Relaxed structures: Fdd2 Ba3P4(010) on I4/mmm Ba2ZnN2(001)

3 cells of Ba3P4(010) on 8 of Ba2ZnN2(001), with [101] along [010]; the film is strained by +4.3% and −4.1% in the plane and +0.0% along its normal. The learned potential PET-MAD placed the film on the substrate, for up to three pairs of terminations. DFT then relaxed up to 6 Å on each side of the interface, with the rest of the substrate held and the rest of the film rigid, and the same atoms of each slab alone.

The interface (109 Ba, 64 N, 60 P and 32 Zn atoms), relaxed in r2SCAN+rVV10:
265
Lattice="8.2916 0 0 0 16.5831 0 0 0 60.48" pbc="T T F"
Ba 0.011 4.144 6.686
Ba 4.156 4.144 6.686
Ba 0.011 8.29 6.686
Ba 4.156 8.29 6.686
Ba 0.011 12.436 6.686
Ba 4.156 12.436 6.686
Ba 0.011 16.581 6.686
Ba 4.156 16.581 6.686
N 2.083 2.071 7.073
N 6.229 2.071 7.073
N 2.083 6.216 7.073
N 6.229 6.216 7.073
N 2.083 10.362 7.073
N 6.229 10.362 7.073
N 2.083 14.508 7.073
N 6.229 14.508 7.073
Zn 2.076 2.073 8.878
Zn 6.222 2.073 8.878
Zn 2.076 6.219 8.878
Zn 6.222 6.219 8.878
Zn 2.076 10.364 8.878
Zn 6.222 10.364 8.878
Zn 2.076 14.51 8.878
Zn 6.222 14.51 8.878
N 2.069 2.079 10.696
N 6.215 2.079 10.696
N 2.069 6.224 10.696
N 6.215 6.224 10.696
N 2.069 10.37 10.696
N 6.215 10.37 10.696
N 2.069 14.516 10.696
N 6.215 14.516 10.696
Ba 4.143 -0.001 10.836
Ba 8.289 -0.001 10.836
Ba 4.143 4.145 10.836
Ba 8.289 4.145 10.836
Ba 4.143 8.291 10.836
Ba 8.289 8.291 10.836
Ba 4.143 12.436 10.836
Ba 8.289 12.436 10.836
Ba 2.073 2.073 13.27
Ba 6.219 2.073 13.27
Ba 2.073 6.219 13.27
Ba 6.219 6.219 13.27
Ba 2.073 10.364 13.27
Ba 6.219 10.364 13.27
Ba 2.073 14.51 13.27
Ba 6.219 14.51 13.27
N 0 0 13.452
N 4.146 0 13.452
N 0 4.146 13.452
N 4.146 4.146 13.452
N 0 8.291 13.452
N 4.146 8.291 13.452
N 0 12.437 13.452
N 4.146 12.437 13.452
Zn 0 0 15.276
Zn 4.146 0 15.276
Zn 0 4.146 15.276
Zn 4.146 4.146 15.276
Zn 0 8.291 15.276
Zn 4.146 8.291 15.276
Zn 0 12.437 15.276
Zn 4.146 12.437 15.276
N 0 0 17.1
N 4.146 0 17.1
N 0 4.146 17.1
N 4.146 4.146 17.1
N 0 8.291 17.1
N 4.146 8.291 17.1
N 0 12.437 17.1
N 4.146 12.437 17.1
Ba 2.073 2.073 17.282
Ba 6.219 2.073 17.282
Ba 2.073 6.219 17.282
Ba 6.219 6.219 17.282
Ba 2.073 10.364 17.282
Ba 6.219 10.364 17.282
Ba 2.073 14.51 17.282
Ba 6.219 14.51 17.282
Ba 0 0 19.727
Ba 4.146 0 19.727
Ba 0 4.146 19.727
Ba 4.146 4.146 19.727
Ba 0 8.292 19.727
Ba 4.146 8.292 19.727
Ba 0 12.437 19.727
Ba 4.146 12.437 19.727
N 2.073 2.073 19.909
N 6.219 2.073 19.909
N 2.073 6.219 19.909
N 6.219 6.219 19.909
N 2.073 10.364 19.909
N 6.219 10.364 19.909
N 2.073 14.51 19.909
N 6.219 14.51 19.909
Zn 2.073 2.073 21.733
Zn 6.219 2.073 21.733
Zn 2.073 6.219 21.733
Zn 6.219 6.219 21.733
Zn 2.073 10.364 21.733
Zn 6.219 10.364 21.733
Zn 2.073 14.51 21.733
Zn 6.219 14.51 21.733
N 2.073 2.073 23.558
N 6.219 2.073 23.558
N 2.073 6.219 23.558
N 6.219 6.219 23.558
N 2.073 10.364 23.558
N 6.219 10.364 23.558
N 2.073 14.51 23.558
N 6.219 14.51 23.558
Ba 0 0 23.739
Ba 4.146 0 23.739
Ba 0 4.146 23.739
Ba 4.146 4.146 23.739
Ba 0 8.291 23.739
Ba 4.146 8.291 23.739
Ba 0 12.437 23.739
Ba 4.146 12.437 23.739
Ba 6.197 2.08 26.142
Ba 6.266 14.536 26.128
N 4.241 4.027 26.243
Ba 1.994 6.264 26.233
Ba 6.222 10.264 26.231
Ba 2.147 10.382 26.168
N 8.114 12.119 26.155
Ba 2.062 2.051 26.254
Ba 6.194 6.251 26.29
N 4.04 12.459 26.292
Ba 2.138 14.522 26.299
N 8.259 16.503 26.25
N 8.271 8.232 26.518
N 4.128 16.559 26.519
N 8.226 4.13 26.567
N 4.021 8.183 26.658
Zn 0.065 12.612 27.842
Zn 0.08 0.169 28.031
Zn 3.844 4.231 27.973
Zn 4.611 12.359 27.998
Zn 0.235 8.863 28.219
Zn 4.33 16.302 28.306
Zn 8.015 4.16 28.371
Zn 3.955 8.211 28.494
N 0.73 13.586 29.203
N 3.078 4.646 29.537
N 0.349 0.837 29.694
N 5.189 12.017 29.665
N 0.657 9.395 29.914
Ba 6.266 1.761 29.977
Ba 2.301 11.703 29.965
Ba 1.228 6.477 30.063
N 4.62 16.037 30.104
N 7.754 4.297 30.224
Ba 6.616 13.995 30.241
N 3.974 8.104 30.362
Ba 1.812 15.429 30.498
Ba 1.938 2.701 30.612
Ba 5.07 5.779 30.659
Ba 6.198 9.799 30.686
Ba 2.197 9.101 32.033
Ba 4.622 15.549 32.597
Ba 7.445 4.245 32.747
P 4.713 2.113 32.775
P 7.548 7.377 32.812
P 2.218 13.104 32.809
P 7.177 9.252 33.933
P 1.636 14.888 33.949
P 7.782 15.659 33.915
P 4.325 3.901 33.968
P 2.204 4.67 33.967
P 5.073 10.156 33.974
Ba 7.909 12.337 34.348
Ba 2.203 1.406 34.538
Ba 4.988 6.946 34.512
P 3.463 9.436 35.405
P 6.297 14.862 35.447
Ba 6.288 1.526 35.586
P 0.75 3.913 35.564
Ba 0.808 7.163 35.603
Ba 3.619 12.62 35.566
Ba 6.266 9.854 37.123
Ba 0.728 15.331 37.125
Ba 3.53 4.335 37.176
P 3.564 1.079 37.31
P 6.32 6.609 37.32
P 0.794 12.133 37.305
P 5.131 1.901 38.656
Ba 7.715 4.218 38.694
P 7.895 7.429 38.656
Ba 2.187 9.746 38.694
P 2.367 12.957 38.656
Ba 4.951 15.274 38.694
P 7.256 1.032 38.774
P 1.729 6.56 38.774
P 4.493 12.087 38.774
Ba 2.011 1.536 40.137
P 2.222 4.849 40.079
Ba 4.774 7.063 40.137
P 4.986 10.377 40.079
Ba 7.538 12.591 40.137
P 7.749 15.904 40.079
Ba 6.154 1.537 41.786
P 6.367 4.849 41.846
Ba 0.626 7.064 41.786
P 0.839 10.377 41.846
Ba 3.39 12.592 41.786
P 3.603 15.905 41.846
P 3.103 1.036 43.145
P 5.867 6.563 43.145
P 0.34 12.091 43.145
Ba 3.563 4.221 43.23
Ba 6.327 9.749 43.23
Ba 0.8 15.276 43.23
P 0.978 1.904 43.266
P 3.742 7.432 43.266
P 6.506 12.96 43.266
P 7.707 1.078 44.64
P 2.179 6.606 44.64
P 4.943 12.133 44.64
Ba 7.733 4.318 44.737
Ba 2.205 9.845 44.737
Ba 4.969 15.373 44.737
Ba 2.205 1.554 46.293
Ba 4.969 7.081 46.293
Ba 7.733 12.609 46.293
P 4.947 3.84 46.395
P 7.71 9.368 46.395
P 2.183 14.896 46.395
Ba 6.333 1.455 47.802
P 6.513 4.665 47.763
Ba 0.805 6.982 47.802
P 0.986 10.193 47.763
Ba 3.569 12.51 47.802
P 3.749 15.72 47.763
P 0.347 3.796 47.882
P 3.111 9.323 47.882
P 5.875 14.851 47.882
P 0.828 2.082 49.196
P 3.592 7.61 49.196
P 6.356 13.138 49.196
Ba 3.416 4.259 49.284
Ba 6.18 9.787 49.284
Ba 0.653 15.314 49.284
Ba 7.502 4.36 50.866
Ba 1.974 9.887 50.866
Ba 4.738 15.415 50.866
P 5.003 2.095 51.066
P 7.766 7.623 51.066
P 2.239 13.151 51.066
Ba 2.05 1.538 52.186
Ba 4.814 7.066 52.186
Ba 7.578 12.593 52.186
P 4.472 3.792 52.441
P 2.353 4.681 52.35
P 7.236 9.319 52.441
P 5.117 10.209 52.35
P 1.708 14.847 52.441
P 7.88 15.737 52.35
P 0.739 3.959 53.713
P 3.502 9.486 53.713
P 6.266 15.014 53.713
Ba 6.545 1.657 53.817
Ba 1.017 7.185 53.817
Ba 3.781 12.713 53.817

The strained slab of Fdd2 Ba3P4(010) alone (45 Ba and 60 P atoms), relaxed in r2SCAN+rVV10:
105
Lattice="8.2916 0 0 0 16.5831 0 0 0 34.56" pbc="T T F"
Ba 7.568 4.384 6.684
Ba 2.04 9.912 6.685
Ba 4.803 15.44 6.684
P 5.026 2.044 6.803
P 7.79 7.571 6.803
P 2.263 13.098 6.803
P 4.481 3.78 8.041
P 2.377 4.692 8.022
P 7.246 9.308 8.042
P 5.141 10.22 8.022
P 1.718 14.836 8.041
P 7.904 15.748 8.021
Ba 2.313 1.431 8.365
Ba 5.077 6.959 8.364
Ba 7.841 12.487 8.363
P 0.762 3.903 9.447
P 3.526 9.431 9.447
P 6.29 14.958 9.446
Ba 6.38 1.6 9.66
Ba 0.852 7.128 9.661
Ba 3.617 12.656 9.66
Ba 3.529 4.312 11.174
Ba 6.293 9.84 11.174
Ba 0.764 15.367 11.174
P 3.543 1.062 11.334
P 6.307 6.59 11.334
P 0.779 12.118 11.334
P 5.111 1.885 12.694
Ba 7.695 4.202 12.732
P 7.875 7.412 12.694
Ba 2.167 9.73 12.732
P 2.347 12.94 12.694
Ba 4.931 15.257 12.732
P 7.236 1.015 12.812
P 1.709 6.543 12.812
P 4.473 12.071 12.812
P 2.202 4.832 14.117
P 4.965 10.36 14.117
P 7.729 15.888 14.117
Ba 1.99 1.519 14.175
Ba 4.754 7.047 14.175
Ba 7.518 12.574 14.175
Ba 6.134 1.52 15.824
Ba 0.606 7.048 15.824
Ba 3.37 12.575 15.824
P 6.346 4.833 15.884
P 0.819 10.361 15.884
P 3.583 15.888 15.884
P 3.083 1.019 17.183
P 5.847 6.547 17.183
P 0.32 12.075 17.183
P 0.958 1.888 17.304
Ba 3.543 4.205 17.268
P 3.722 7.415 17.304
Ba 6.307 9.732 17.268
P 6.486 12.943 17.304
Ba 0.779 15.26 17.268
P 7.687 1.061 18.678
P 2.159 6.589 18.678
P 4.923 12.117 18.678
Ba 7.713 4.301 18.775
Ba 2.185 9.829 18.775
Ba 4.949 15.357 18.775
Ba 2.185 1.537 20.331
Ba 4.949 7.065 20.331
Ba 7.713 12.593 20.331
P 4.926 3.824 20.433
P 7.69 9.352 20.433
P 2.163 14.879 20.433
Ba 6.313 1.438 21.84
P 6.493 4.648 21.801
Ba 0.785 6.966 21.84
P 0.965 10.176 21.801
Ba 3.549 12.493 21.84
P 3.729 15.704 21.801
P 0.327 3.779 21.92
P 3.091 9.307 21.92
P 5.854 14.835 21.92
P 0.808 2.066 23.234
P 3.571 7.593 23.234
P 6.335 13.121 23.234
Ba 3.396 4.242 23.322
Ba 6.16 9.77 23.322
Ba 0.632 15.298 23.322
Ba 7.482 4.343 24.904
Ba 1.954 9.871 24.904
Ba 4.718 15.399 24.904
P 4.982 2.079 25.104
P 7.746 7.607 25.104
P 2.219 13.134 25.104
Ba 2.03 1.521 26.224
Ba 4.794 7.049 26.224
Ba 7.558 12.577 26.224
P 2.333 4.665 26.388
P 5.096 10.193 26.388
P 7.86 15.72 26.388
P 4.452 3.775 26.479
P 7.216 9.303 26.479
P 1.688 14.831 26.479
P 0.719 3.942 27.751
P 3.482 9.47 27.751
P 6.246 14.998 27.751
Ba 6.525 1.641 27.855
Ba 0.997 7.168 27.855
Ba 3.761 12.696 27.855
